Relaxed crystal structures

Am2O2(CN2) (P-3m1), relaxed in r2SCAN:
{"group": "P-3m1", "cell": {"a": 3.87, "c": 8.201}, "sites": [["Am", "2d", "1/3", "2/3", 0.3167], ["C", "1a", 0, 0, 0], ["O", "2d", "1/3", "2/3", 0.603], ["N", "2c", 0, 0, 0.1498]]}

NiCN2 (R-3m), relaxed in r2SCAN:
{"group": "R-3m", "cell": {"a": 3.133, "c": 13.87}, "sites": [["Ni", "3a", 0, 0, 0], ["C", "3b", 0, 0, 0.5], ["N", "6c", 0, 0, 0.4116]]}

BeCN2 (R3m), relaxed in r2SCAN:
{"group": "R3m", "cell": {"a": 2.985, "c": 14.005}, "sites": [["Be", "3a", 0, 0, 0], ["N", "3a", 0, 0, 0.1162], ["C", "3a", 0, 0, 0.1992], ["N", "3a", 0, 0, 0.2915]]}

MgCN2 (P63/mmc), relaxed in r2SCAN:
{"group": "P6_3/mmc", "cell": {"a": 3.263, "c": 9.421}, "sites": [["Mg", "2a", 0, 0, 0], ["C", "2c", "1/3", "2/3", 0.25], ["N", "4f", "1/3", "2/3", 0.1202]]}
